Relaxed structures from a DFT study of an adatom of Ru on free-standing monolayer 2H-MoSe2

They can include metastable forms and reference structures, such as a clean host or a free molecule. Learned potentials proposed many of the starting structures, and made any amorphous part.

A slab (Mo36RuSe72, charge +2, net moment 4 μB), relaxed in r2SCAN+rVV10:
109
Lattice="19.822 0 0 -9.911 17.1663 0 0 0 19" pbc="T T F"
Se 3.307 1.909 7.131
Se 6.605 1.908 7.114
Se 9.909 1.911 7.104
Se 13.218 1.912 7.114
Se 16.518 1.906 7.133
Se -1.654 4.763 7.127
Se 1.654 4.76 7.126
Se 4.955 4.766 7.114
Se 8.261 4.769 7.104
Se 11.562 4.766 7.104
Se 14.863 4.766 7.116
Se -3.305 7.625 7.107
Se -0.001 7.622 7.112
Se 3.307 7.628 7.106
Se 6.61 7.625 7.105
Se 9.909 7.629 7.104
Se 13.214 7.628 7.105
Se -4.959 10.489 7.106
Se -1.651 10.49 7.103
Se 1.654 10.487 7.103
Se 4.957 10.489 7.106
Se 8.265 10.49 7.114
Se 11.559 10.487 7.115
Se 6.616 13.349 7.125
Se -6.612 13.35 7.126
Se -3.31 13.352 7.11
Se -0.001 13.353 7.103
Se 3.313 13.356 7.111
Se 9.91 13.35 7.132
Se -4.961 16.218 7.125
Se -1.651 16.215 7.105
Se 1.653 16.213 7.106
Se 4.958 16.22 7.125
Se -0.003 1.901 7.174
Se -8.266 16.212 7.173
Se 8.267 16.217 7.172
Mo 0.002 0 8.833
Mo 3.319 0.015 8.804
Mo 6.616 0 8.774
Mo 9.913 0.003 8.764
Mo 13.205 0.004 8.773
Mo 16.501 0.011 8.805
Mo 1.674 2.865 8.805
Mo 4.964 2.865 8.785
Mo 8.26 2.864 8.767
Mo 11.56 2.861 8.767
Mo 14.863 2.864 8.786
Mo 18.146 2.871 8.808
Mo 0.001 5.722 8.781
Mo 3.308 5.728 8.775
Mo 6.611 5.72 8.767
Mo 9.913 5.723 8.764
Mo 13.207 5.723 8.768
Mo 16.511 5.726 8.775
Mo -4.955 8.582 8.765
Mo -1.655 8.584 8.766
Mo 1.654 8.58 8.766
Mo 4.96 8.582 8.765
Mo 8.259 8.579 8.767
Mo 11.561 8.575 8.768
Mo -3.304 11.44 8.765
Mo 0.003 11.445 8.761
Mo 3.303 11.443 8.765
Mo 6.607 11.432 8.774
Mo 9.912 11.438 8.785
Mo 13.215 11.435 8.774
Mo -4.954 14.305 8.78
Mo -1.653 14.307 8.764
Mo 1.651 14.304 8.764
Mo 4.961 14.307 8.78
Mo 8.261 14.284 8.805
Mo 11.56 14.278 8.807
Se 6.623 1.908 10.434
Se 9.909 1.909 10.425
Se 13.2 1.911 10.435
Se -1.665 4.799 10.446
Se 1.666 4.795 10.445
Se 4.965 4.78 10.435
Se 8.265 4.771 10.426
Se 11.558 4.768 10.427
Se 14.853 4.781 10.435
Se -3.307 7.637 10.429
Se -0.001 7.639 10.429
Se 3.309 7.639 10.428
Se 6.609 7.626 10.426
Se 9.909 7.625 10.427
Se 13.215 7.629 10.426
Se -4.95 10.483 10.428
Se -1.648 10.492 10.423
Se 1.65 10.489 10.423
Se 4.948 10.483 10.427
Se 8.256 10.475 10.435
Se 11.568 10.472 10.434
Se -6.586 13.323 10.445
Se -3.296 13.345 10.428
Se 3.299 13.348 10.428
Se 6.59 13.322 10.444
Se -0.001 13.35 10.422
Se -4.924 16.21 10.443
Se -1.641 16.211 10.427
Se 1.642 16.209 10.427
Se 4.922 16.211 10.444
Se 3.329 1.92 10.461
Se 16.494 1.918 10.462
Se -0.002 1.985 10.474
Se 9.909 13.325 10.461
Se -8.191 16.17 10.473
Se 8.196 16.175 10.479
Ru 0.008 0.002 11.897

A slab (Mo36RuSe72, charge +2, net moment 2 μB), relaxed in r2SCAN+rVV10:
109
Lattice="19.822 0 0 -9.911 17.1663 0 0 0 19" pbc="T T F"
Se 3.308 1.909 7.131
Se 6.606 1.908 7.116
Se 9.911 1.911 7.107
Se 13.219 1.91 7.115
Se 16.516 1.907 7.131
Se -1.652 4.763 7.129
Se 1.654 4.761 7.127
Se 4.957 4.767 7.117
Se 8.263 4.769 7.107
Se 11.562 4.767 7.106
Se 14.864 4.767 7.118
Se -3.306 7.626 7.11
Se -0.001 7.624 7.116
Se 3.308 7.628 7.11
Se 6.609 7.627 7.108
Se 9.911 7.631 7.106
Se 13.216 7.629 7.108
Se -4.958 10.491 7.109
Se -1.65 10.489 7.109
Se 1.652 10.487 7.108
Se 4.956 10.492 7.108
Se 8.265 10.491 7.116
Se 11.559 10.488 7.118
Se 6.613 13.349 7.128
Se -6.611 13.352 7.129
Se -3.31 13.352 7.114
Se -0.001 13.354 7.107
Se 3.312 13.354 7.113
Se 9.911 13.351 7.131
Se -4.959 16.219 7.126
Se -1.65 16.214 7.109
Se 1.652 16.212 7.108
Se 4.958 16.219 7.127
Se -0.001 1.902 7.173
Se -8.265 16.213 7.172
Se 8.267 16.215 7.171
Mo 0.002 0.001 8.83
Mo 3.321 0.016 8.805
Mo 6.616 0 8.776
Mo 9.913 0.003 8.767
Mo 13.204 0.003 8.775
Mo 16.502 0.014 8.804
Mo 1.678 2.867 8.806
Mo 4.963 2.866 8.786
Mo 8.26 2.864 8.769
Mo 11.563 2.861 8.769
Mo 14.863 2.864 8.786
Mo 18.144 2.868 8.807
Mo -3.307 5.726 8.778
Mo 0.003 5.723 8.785
Mo 3.307 5.727 8.777
Mo 6.614 5.721 8.77
Mo 9.914 5.725 8.767
Mo 13.207 5.724 8.77
Mo -4.955 8.585 8.769
Mo -1.657 8.582 8.77
Mo 1.656 8.581 8.77
Mo 4.959 8.585 8.768
Mo 8.259 8.579 8.77
Mo 11.563 8.576 8.77
Mo -3.304 11.44 8.77
Mo 0.002 11.447 8.767
Mo 3.302 11.443 8.769
Mo 6.607 11.432 8.776
Mo 9.912 11.441 8.787
Mo 13.216 11.435 8.777
Mo -4.953 14.308 8.783
Mo -1.653 14.306 8.769
Mo 1.653 14.303 8.768
Mo 4.956 14.307 8.782
Mo 8.263 14.281 8.805
Mo 11.559 14.278 8.806
Se 6.622 1.909 10.436
Se 9.911 1.91 10.428
Se 13.202 1.91 10.437
Se -1.663 4.796 10.448
Se 1.666 4.793 10.448
Se 4.966 4.781 10.436
Se 8.266 4.77 10.428
Se 11.558 4.768 10.429
Se 14.855 4.78 10.436
Se -3.308 7.636 10.433
Se 0 7.639 10.433
Se 3.31 7.637 10.432
Se 6.608 7.627 10.429
Se 9.91 7.627 10.43
Se 13.216 7.629 10.43
Se -4.95 10.485 10.433
Se -1.648 10.491 10.428
Se 1.65 10.489 10.427
Se 4.949 10.485 10.431
Se 8.257 10.476 10.437
Se 11.567 10.474 10.436
Se -6.587 13.326 10.446
Se -3.297 13.345 10.433
Se 3.299 13.347 10.432
Se 6.59 13.324 10.445
Se 0 13.352 10.427
Se -4.925 16.213 10.447
Se -1.64 16.211 10.43
Se 1.643 16.209 10.43
Se 4.924 16.212 10.445
Se 3.329 1.92 10.462
Se 16.495 1.917 10.463
Se 0 1.985 10.473
Se 9.91 13.327 10.464
Se -8.193 16.172 10.473
Se 8.195 16.174 10.473
Ru 0.003 0.002 11.894

A slab (Mo36RuSe72, charge +1, net moment 3 μB), relaxed in r2SCAN+rVV10:
109
Lattice="19.822 0 0 -9.911 17.1663 0 0 0 19" pbc="T T F"
Se 3.307 1.909 7.139
Se 6.607 1.91 7.127
Se 9.911 1.91 7.119
Se 13.216 1.91 7.127
Se 16.516 1.909 7.139
Se -1.655 4.765 7.136
Se 1.656 4.765 7.136
Se 4.958 4.766 7.127
Se 8.261 4.769 7.118
Se 11.562 4.769 7.118
Se 14.865 4.766 7.127
Se -3.305 7.628 7.12
Se 0.001 7.623 7.125
Se 3.306 7.629 7.12
Se 6.61 7.628 7.119
Se 9.912 7.628 7.119
Se 13.213 7.628 7.119
Se -4.956 10.489 7.12
Se -1.652 10.489 7.119
Se 1.653 10.49 7.119
Se 4.958 10.489 7.12
Se 8.263 10.489 7.127
Se 11.56 10.489 7.127
Se -6.611 13.35 7.136
Se 6.612 13.35 7.136
Se 9.912 13.348 7.14
Se -3.308 13.354 7.125
Se 0.001 13.352 7.119
Se 3.309 13.354 7.125
Se -4.956 16.217 7.136
Se -1.651 16.214 7.119
Se 1.652 16.214 7.119
Se 4.957 16.217 7.136
Se 0 1.902 7.179
Se -8.263 16.215 7.179
Se 8.264 16.215 7.179
Mo 0 -0.001 8.835
Mo 3.324 0.016 8.811
Mo 6.617 0.003 8.784
Mo 9.911 0.002 8.777
Mo 13.206 0.002 8.784
Mo 16.498 0.015 8.811
Mo 1.676 2.87 8.811
Mo 4.961 2.864 8.794
Mo 8.262 2.864 8.779
Mo 11.56 2.864 8.779
Mo 14.861 2.864 8.794
Mo 18.147 2.87 8.811
Mo 0 5.721 8.791
Mo 3.311 5.728 8.785
Mo 6.612 5.723 8.779
Mo 9.912 5.722 8.777
Mo 13.211 5.723 8.78
Mo 16.512 5.728 8.785
Mo -1.653 8.583 8.778
Mo 1.654 8.583 8.778
Mo 4.958 8.582 8.778
Mo 8.261 8.579 8.78
Mo 11.562 8.579 8.78
Mo 14.865 8.582 8.778
Mo -3.304 11.443 8.778
Mo 0.001 11.444 8.776
Mo 3.305 11.442 8.778
Mo 6.606 11.435 8.785
Mo 9.912 11.438 8.795
Mo 13.217 11.435 8.785
Mo -4.955 14.305 8.791
Mo -1.651 14.306 8.778
Mo 1.652 14.306 8.778
Mo 4.956 14.305 8.791
Mo 8.263 14.279 8.811
Mo 11.56 14.28 8.811
Se 6.622 1.91 10.443
Se 9.911 1.909 10.436
Se 13.201 1.91 10.443
Se 4.966 4.779 10.443
Se 8.263 4.77 10.437
Se 11.559 4.77 10.437
Se 14.857 4.778 10.444
Se -3.307 7.637 10.439
Se 0.001 7.637 10.44
Se 3.308 7.637 10.439
Se 6.609 7.628 10.437
Se 9.912 7.625 10.437
Se 13.214 7.628 10.437
Se -4.95 10.483 10.439
Se -1.65 10.491 10.435
Se 1.651 10.491 10.435
Se 4.951 10.483 10.439
Se 8.256 10.476 10.444
Se 11.568 10.476 10.444
Se -3.296 13.347 10.439
Se 0 13.35 10.435
Se 3.297 13.347 10.439
Se -1.643 16.211 10.438
Se 1.643 16.211 10.438
Se 3.326 1.919 10.467
Se 16.497 1.919 10.467
Se 0.001 1.985 10.474
Se -1.665 4.796 10.453
Se 1.666 4.796 10.453
Se -6.59 13.325 10.452
Se 6.591 13.325 10.453
Se 9.912 13.327 10.468
Se -8.191 16.173 10.474
Se -4.924 16.211 10.452
Se 4.925 16.211 10.452
Se 8.191 16.173 10.474
Ru 0 0 11.882

A slab (Mo36RuSe72, charge +1, net moment 1 μB), relaxed in r2SCAN+rVV10:
109
Lattice="19.822 0 0 -9.911 17.1663 0 0 0 19" pbc="T T F"
Se 0.001 1.889 7.249
Se 3.306 1.908 7.191
Se 6.606 1.91 7.174
Se 9.912 1.909 7.164
Se 13.217 1.91 7.174
Se 16.517 1.908 7.191
Se -1.653 4.761 7.188
Se 1.654 4.761 7.187
Se 4.958 4.765 7.174
Se 8.261 4.768 7.163
Se 11.563 4.769 7.163
Se 14.865 4.765 7.175
Se -3.304 7.628 7.166
Se 0.001 7.621 7.173
Se 3.306 7.628 7.165
Se 6.61 7.628 7.164
Se 9.912 7.628 7.163
Se 13.213 7.628 7.165
Se -4.957 10.489 7.166
Se -1.652 10.489 7.165
Se 1.653 10.489 7.165
Se 4.958 10.489 7.165
Se 8.264 10.49 7.175
Se 11.56 10.49 7.175
Se 9.912 13.349 7.192
Se -6.613 13.353 7.188
Se -3.31 13.355 7.173
Se 0 13.352 7.164
Se 3.311 13.355 7.172
Se 6.615 13.352 7.187
Se -8.275 16.221 7.249
Se -4.96 16.217 7.188
Se -1.652 16.214 7.165
Se 1.653 16.214 7.165
Se 4.961 16.217 7.187
Se 8.275 16.221 7.249
Mo 6.618 0.003 8.832
Mo 9.912 0.001 8.822
Mo 13.205 0.003 8.831
Mo 4.962 2.864 8.844
Mo 8.263 2.864 8.824
Mo 11.56 2.864 8.824
Mo 14.861 2.864 8.844
Mo 0.001 5.721 8.842
Mo 3.312 5.729 8.832
Mo 6.613 5.723 8.825
Mo 9.912 5.721 8.821
Mo 13.211 5.722 8.825
Mo 16.511 5.729 8.832
Mo -4.956 8.582 8.823
Mo -1.653 8.582 8.825
Mo 1.654 8.583 8.824
Mo 4.958 8.582 8.822
Mo 8.261 8.578 8.825
Mo 11.562 8.578 8.825
Mo -3.304 11.442 8.825
Mo 0.001 11.444 8.821
Mo 3.305 11.442 8.824
Mo 6.606 11.433 8.832
Mo 9.912 11.437 8.845
Mo 13.218 11.433 8.833
Mo -4.955 14.305 8.842
Mo -1.65 14.306 8.824
Mo 1.652 14.306 8.824
Mo 4.956 14.305 8.841
Mo 0 -0.001 8.923
Mo 3.325 0.021 8.867
Mo 16.498 0.021 8.866
Mo 1.682 2.868 8.866
Mo 18.141 2.868 8.866
Mo 8.268 14.276 8.866
Mo 11.555 14.276 8.867
Se 3.33 1.922 10.525
Se 6.625 1.911 10.491
Se 9.912 1.908 10.481
Se 13.198 1.91 10.491
Se 16.493 1.921 10.525
Se -1.668 4.8 10.502
Se 1.67 4.8 10.502
Se 4.968 4.781 10.491
Se 8.264 4.77 10.482
Se 11.559 4.77 10.482
Se 14.855 4.78 10.491
Se -3.307 7.638 10.486
Se 0.001 7.639 10.487
Se 3.308 7.638 10.485
Se 6.609 7.628 10.482
Se 9.912 7.624 10.483
Se 13.214 7.628 10.482
Se -4.948 10.482 10.486
Se -1.65 10.491 10.481
Se 1.651 10.491 10.481
Se 4.95 10.482 10.485
Se 8.255 10.473 10.491
Se 11.569 10.473 10.492
Se -6.587 13.32 10.503
Se -3.294 13.346 10.487
Se 0.001 13.349 10.48
Se 3.296 13.346 10.486
Se 6.588 13.32 10.502
Se 9.912 13.321 10.525
Se -4.918 16.211 10.502
Se -1.641 16.211 10.485
Se 1.642 16.211 10.484
Se 4.919 16.211 10.502
Se 0.001 2.015 10.553
Se -8.166 16.158 10.555
Se 8.166 16.158 10.554
Ru -0.001 0 11.837

A slab (Mo36RuSe72, net moment 2 μB), relaxed in r2SCAN+rVV10:
109
Lattice="19.822 0 0 -9.911 17.1663 0 0 0 19" pbc="T T F"
Se 6.601 1.908 7.223
Se 9.912 1.908 7.209
Se 13.223 1.909 7.222
Se -1.648 4.751 7.241
Se 1.649 4.751 7.241
Se 4.954 4.761 7.223
Se 8.259 4.767 7.208
Se 11.564 4.767 7.208
Se 14.87 4.761 7.222
Se -3.302 7.626 7.209
Se 0.001 7.618 7.218
Se 3.303 7.626 7.21
Se 6.609 7.628 7.209
Se 9.912 7.63 7.208
Se 13.214 7.628 7.209
Se -4.957 10.492 7.209
Se -1.652 10.49 7.208
Se 1.653 10.49 7.208
Se 4.958 10.492 7.21
Se 8.265 10.496 7.222
Se 11.559 10.496 7.222
Se -6.619 13.363 7.241
Se -3.312 13.357 7.218
Se 0.001 13.352 7.208
Se 3.314 13.357 7.218
Se 6.621 13.363 7.241
Se -4.971 16.218 7.241
Se -1.654 16.213 7.21
Se 1.655 16.213 7.21
Se 4.973 16.218 7.241
Se 0.001 1.858 7.338
Se 3.299 1.904 7.252
Se 16.524 1.904 7.251
Se 9.912 13.357 7.252
Se -8.3 16.236 7.338
Se 8.302 16.237 7.338
Mo 3.324 0.026 8.926
Mo 6.618 0 8.877
Mo 9.912 -0.001 8.865
Mo 13.205 0 8.877
Mo 16.499 0.026 8.926
Mo 1.685 2.864 8.926
Mo 4.96 2.863 8.896
Mo 8.262 2.863 8.869
Mo 11.561 2.863 8.869
Mo 14.863 2.863 8.895
Mo 18.138 2.864 8.926
Mo -3.309 5.73 8.877
Mo 0.001 5.723 8.892
Mo 3.31 5.73 8.877
Mo 6.611 5.723 8.869
Mo 9.912 5.722 8.865
Mo 13.212 5.723 8.869
Mo -4.954 8.583 8.865
Mo -1.652 8.584 8.868
Mo 1.653 8.584 8.868
Mo 4.956 8.583 8.865
Mo 8.26 8.58 8.869
Mo 11.563 8.58 8.869
Mo -6.602 11.435 8.877
Mo -3.302 11.443 8.868
Mo 0.001 11.444 8.864
Mo 3.304 11.443 8.868
Mo 6.604 11.435 8.877
Mo 9.912 11.439 8.895
Mo -4.954 14.304 8.892
Mo -1.65 14.305 8.868
Mo 1.651 14.305 8.868
Mo 4.955 14.304 8.892
Mo 8.273 14.275 8.926
Mo 11.55 14.274 8.926
Mo 0.001 -0.001 9.038
Se 6.625 1.909 10.536
Se 9.912 1.906 10.524
Se 13.199 1.909 10.536
Se 4.966 4.781 10.536
Se 8.264 4.77 10.524
Se 11.56 4.77 10.524
Se 14.857 4.781 10.536
Se -3.306 7.64 10.528
Se 0.001 7.642 10.532
Se 3.307 7.64 10.528
Se 6.608 7.629 10.524
Se 9.912 7.625 10.524
Se 13.216 7.629 10.524
Se -4.947 10.482 10.528
Se -1.649 10.491 10.523
Se 1.65 10.491 10.523
Se 4.948 10.482 10.528
Se 8.253 10.475 10.536
Se 11.57 10.475 10.536
Se -3.292 13.345 10.532
Se 0.001 13.349 10.523
Se 3.293 13.345 10.532
Se -1.64 16.209 10.528
Se 1.642 16.209 10.528
Se 3.329 1.921 10.587
Se 16.494 1.921 10.586
Se -1.67 4.803 10.552
Se 1.672 4.803 10.552
Se -6.586 13.317 10.552
Se 6.588 13.317 10.552
Se 9.912 13.322 10.586
Se -4.915 16.211 10.552
Se 4.917 16.211 10.552
Se 0.001 2.084 10.694
Se -8.105 16.124 10.694
Se 8.106 16.124 10.694
Ru 0 0 11.792

A slab (Mo36RuSe72, charge +1, net moment 3 μB), relaxed in HSE06:
109
Lattice="19.6876 0 0 -9.8438 17.05 0 0 0 19" pbc="T T F"
Se 0 1.89 7.137
Se 3.284 1.896 7.102
Se 6.562 1.897 7.09
Se 9.844 1.896 7.083
Se 13.126 1.897 7.09
Se 16.403 1.896 7.101
Se -1.645 4.734 7.097
Se 1.644 4.734 7.097
Se 4.924 4.734 7.089
Se 8.204 4.736 7.081
Se 11.483 4.736 7.081
Se 14.763 4.735 7.089
Se -3.283 7.578 7.083
Se 0 7.573 7.088
Se 3.282 7.577 7.083
Se 6.564 7.576 7.082
Se 9.843 7.576 7.081
Se 13.123 7.577 7.081
Se -4.923 10.419 7.083
Se -1.642 10.42 7.083
Se 1.641 10.419 7.083
Se 4.922 10.418 7.084
Se 8.205 10.418 7.089
Se 11.481 10.418 7.089
Se -6.566 13.259 7.098
Se -3.286 13.264 7.089
Se 0 13.262 7.083
Se 3.285 13.264 7.089
Se 6.566 13.259 7.098
Se 9.844 13.257 7.101
Se -8.207 16.104 7.138
Se -4.922 16.107 7.099
Se -1.64 16.104 7.084
Se 1.64 16.104 7.085
Se 4.923 16.107 7.099
Se 8.206 16.104 7.138
Mo 6.57 0.002 8.742
Mo 9.844 0.002 8.735
Mo 13.118 0.002 8.741
Mo 4.927 2.844 8.749
Mo 8.206 2.844 8.736
Mo 11.482 2.844 8.735
Mo 14.761 2.845 8.749
Mo 0 5.683 8.745
Mo 3.287 5.689 8.74
Mo 6.566 5.684 8.735
Mo 9.844 5.683 8.732
Mo 13.121 5.685 8.735
Mo 16.4 5.69 8.74
Mo -1.643 8.525 8.734
Mo 1.642 8.525 8.735
Mo 4.923 8.524 8.734
Mo 8.204 8.521 8.735
Mo 11.483 8.521 8.735
Mo 14.764 8.524 8.733
Mo -3.283 11.366 8.735
Mo 0 11.367 8.733
Mo 3.282 11.366 8.735
Mo 6.56 11.358 8.741
Mo 9.843 11.36 8.749
Mo 13.126 11.358 8.74
Mo -4.923 14.208 8.747
Mo -1.64 14.21 8.736
Mo 1.64 14.21 8.736
Mo 4.922 14.209 8.747
Mo -0.001 -0.001 8.787
Mo 3.299 0.014 8.765
Mo 16.389 0.014 8.765
Mo 1.663 2.851 8.764
Mo 18.025 2.852 8.763
Mo 8.206 14.184 8.764
Mo 11.482 14.184 8.765
Se 3.302 1.907 10.414
Se 6.576 1.898 10.393
Se 9.844 1.896 10.386
Se 13.112 1.898 10.392
Se 16.386 1.908 10.413
Se 0 1.965 10.411
Se 4.931 4.746 10.392
Se 8.207 4.738 10.386
Se 11.481 4.738 10.386
Se 14.756 4.747 10.392
Se -1.654 4.763 10.399
Se 1.653 4.762 10.4
Se -3.285 7.586 10.387
Se -0.001 7.585 10.388
Se 3.284 7.585 10.387
Se 6.563 7.577 10.386
Se 9.843 7.573 10.386
Se 13.123 7.577 10.385
Se -4.918 10.413 10.387
Se -1.64 10.42 10.384
Se 1.639 10.42 10.385
Se 4.916 10.412 10.388
Se 8.198 10.405 10.392
Se 11.488 10.406 10.392
Se -6.547 13.236 10.401
Se 6.547 13.236 10.4
Se 9.843 13.236 10.413
Se -3.275 13.258 10.389
Se 0 13.26 10.386
Se 3.275 13.257 10.389
Se -8.143 16.067 10.413
Se -4.893 16.101 10.4
Se -1.632 16.102 10.389
Se 1.633 16.102 10.389
Se 4.893 16.101 10.401
Se 8.143 16.066 10.414
Ru 0.001 0.005 11.919

A slab (Mo36RuSe72, net moment 2 μB), relaxed in HSE06:
109
Lattice="19.6876 0 0 -9.8438 17.05 0 0 0 19" pbc="T T F"
Se 3.275 1.891 7.238
Se 6.555 1.896 7.207
Se 9.843 1.896 7.193
Se 13.132 1.896 7.206
Se 16.412 1.891 7.238
Se -1.638 4.718 7.226
Se 1.637 4.718 7.226
Se 4.919 4.729 7.207
Se 8.202 4.736 7.192
Se 11.485 4.736 7.192
Se 14.768 4.729 7.206
Se -3.28 7.575 7.193
Se 0 7.566 7.202
Se 3.28 7.575 7.193
Se 6.563 7.577 7.193
Se 9.844 7.579 7.192
Se 13.124 7.577 7.193
Se -4.924 10.422 7.193
Se -1.642 10.419 7.191
Se 1.641 10.419 7.191
Se 4.924 10.422 7.193
Se 8.208 10.425 7.206
Se 11.479 10.426 7.207
Se -6.577 13.273 7.226
Se -3.292 13.267 7.202
Se 0 13.262 7.191
Se 3.291 13.267 7.202
Se 6.576 13.273 7.226
Se 9.844 13.268 7.238
Se -4.939 16.109 7.226
Se -1.644 16.104 7.193
Se 1.643 16.104 7.193
Se 4.939 16.109 7.225
Se 0 1.84 7.329
Se -8.25 16.13 7.329
Se 8.25 16.13 7.328
Mo 9.844 -0.001 8.841
Mo 8.205 2.844 8.845
Mo 11.482 2.844 8.845
Mo 6.565 5.685 8.845
Mo 9.844 5.684 8.841
Mo 13.122 5.685 8.845
Mo -4.921 8.526 8.841
Mo -1.641 8.526 8.844
Mo 1.641 8.526 8.844
Mo 4.921 8.526 8.841
Mo 8.203 8.522 8.845
Mo 11.484 8.522 8.845
Mo -3.281 11.366 8.844
Mo 0 11.367 8.84
Mo 3.28 11.366 8.844
Mo -1.639 14.208 8.844
Mo 1.639 14.209 8.844
Mo 3.302 0.025 8.906
Mo 6.573 0 8.855
Mo 13.115 0 8.854
Mo 16.385 0.025 8.906
Mo 1.673 2.847 8.906
Mo 4.926 2.844 8.873
Mo 14.761 2.844 8.872
Mo 18.015 2.847 8.906
Mo -3.287 5.692 8.854
Mo 0 5.684 8.869
Mo 3.286 5.692 8.855
Mo -6.558 11.358 8.855
Mo 6.558 11.358 8.854
Mo 9.844 11.362 8.873
Mo -4.922 14.208 8.87
Mo 4.921 14.208 8.869
Mo 8.214 14.178 8.906
Mo 11.473 14.178 8.906
Mo -0.001 0 9.034
Se 6.58 1.896 10.506
Se 9.844 1.894 10.493
Se 13.108 1.896 10.506
Se 8.207 4.739 10.494
Se 11.481 4.738 10.493
Se -1.66 4.772 10.523
Se 1.659 4.772 10.523
Se 4.932 4.75 10.506
Se 14.755 4.75 10.506
Se -3.284 7.589 10.497
Se 0 7.591 10.501
Se 3.284 7.589 10.497
Se 6.562 7.578 10.493
Se 9.844 7.574 10.493
Se 13.126 7.578 10.493
Se -4.914 10.412 10.497
Se -1.638 10.421 10.492
Se 1.638 10.421 10.492
Se 4.913 10.412 10.497
Se 8.196 10.404 10.506
Se 11.491 10.404 10.506
Se -6.541 13.227 10.524
Se 6.541 13.227 10.523
Se -3.27 13.255 10.501
Se 0 13.259 10.492
Se 3.27 13.255 10.501
Se -4.882 16.101 10.524
Se -1.629 16.1 10.497
Se 1.629 16.1 10.497
Se 4.881 16.101 10.523
Se 3.307 1.91 10.557
Se 16.379 1.91 10.556
Se 9.843 13.231 10.556
Se 0 2.068 10.653
Se -8.053 16.017 10.654
Se 8.054 16.017 10.652
Ru 0 0.001 11.809

A slab (Mo36RuSe72, charge +2, net moment 2 μB), relaxed in HSE06:
109
Lattice="19.6876 0 0 -9.8438 17.05 0 0 0 19" pbc="T T F"
Se 0.001 1.89 7.13
Se 3.285 1.895 7.092
Se 6.559 1.895 7.073
Se 9.845 1.898 7.066
Se 13.131 1.896 7.074
Se 16.405 1.894 7.092
Se -1.641 4.73 7.084
Se 1.642 4.729 7.084
Se 4.923 4.735 7.076
Se 8.206 4.735 7.065
Se 11.483 4.735 7.065
Se 14.765 4.735 7.076
Se -3.284 7.575 7.066
Se 0 7.573 7.073
Se 3.285 7.575 7.067
Se 6.563 7.576 7.065
Se 9.844 7.58 7.064
Se 13.126 7.577 7.065
Se -4.924 10.422 7.066
Se -1.639 10.419 7.066
Se 1.64 10.418 7.066
Se 4.923 10.422 7.066
Se 8.208 10.419 7.074
Se 11.479 10.419 7.075
Se -6.566 13.261 7.086
Se -3.288 13.264 7.071
Se 0.001 13.265 7.064
Se 3.289 13.264 7.071
Se 6.567 13.26 7.087
Se 9.844 13.261 7.089
Se -8.209 16.103 7.128
Se -4.925 16.11 7.085
Se -1.639 16.104 7.068
Se 1.642 16.103 7.068
Se 4.927 16.11 7.087
Se 8.211 16.104 7.129
Mo 6.571 0.002 8.727
Mo 9.845 0.004 8.719
Mo 13.118 0.003 8.728
Mo 4.929 2.846 8.737
Mo 8.203 2.842 8.72
Mo 11.487 2.842 8.721
Mo 14.761 2.846 8.737
Mo -3.282 5.688 8.727
Mo 0.001 5.683 8.734
Mo 3.283 5.687 8.728
Mo 6.57 5.683 8.72
Mo 9.845 5.687 8.717
Mo 13.119 5.685 8.72
Mo -4.922 8.528 8.718
Mo -1.646 8.524 8.719
Mo 1.646 8.523 8.719
Mo 4.924 8.528 8.719
Mo 8.202 8.52 8.72
Mo 11.485 8.519 8.72
Mo -3.281 11.365 8.719
Mo 0.001 11.371 8.717
Mo 3.28 11.365 8.719
Mo 6.562 11.356 8.727
Mo 9.844 11.365 8.737
Mo 13.125 11.356 8.727
Mo -4.92 14.212 8.734
Mo -1.642 14.207 8.72
Mo 1.643 14.206 8.72
Mo 4.921 14.211 8.734
Mo 0.001 0.001 8.783
Mo 3.296 0.012 8.757
Mo 16.394 0.011 8.757
Mo 1.665 2.85 8.757
Mo 18.024 2.851 8.757
Mo 8.206 14.185 8.757
Mo 11.482 14.184 8.756
Se 3.307 1.907 10.405
Se 6.576 1.896 10.381
Se 9.845 1.898 10.372
Se 13.114 1.897 10.382
Se 16.384 1.906 10.406
Se 0 1.965 10.409
Se 4.932 4.749 10.379
Se 8.21 4.737 10.372
Se 11.48 4.737 10.373
Se 14.756 4.75 10.379
Se -1.651 4.763 10.392
Se 1.652 4.762 10.392
Se -3.286 7.585 10.375
Se 0 7.588 10.374
Se 3.287 7.585 10.375
Se 6.562 7.576 10.372
Se 9.844 7.576 10.373
Se 13.126 7.577 10.372
Se -4.916 10.415 10.375
Se -1.637 10.42 10.37
Se 1.638 10.419 10.37
Se 4.916 10.415 10.375
Se 8.201 10.405 10.381
Se 11.487 10.404 10.38
Se -6.543 13.236 10.389
Se 6.545 13.235 10.389
Se 9.844 13.237 10.407
Se -3.275 13.256 10.376
Se 0.001 13.262 10.371
Se 3.276 13.256 10.377
Se -8.144 16.066 10.41
Se -4.892 16.102 10.39
Se -1.63 16.101 10.374
Se 1.632 16.1 10.374
Se 4.894 16.102 10.39
Se 8.147 16.066 10.412
Ru 0.002 0.003 11.936
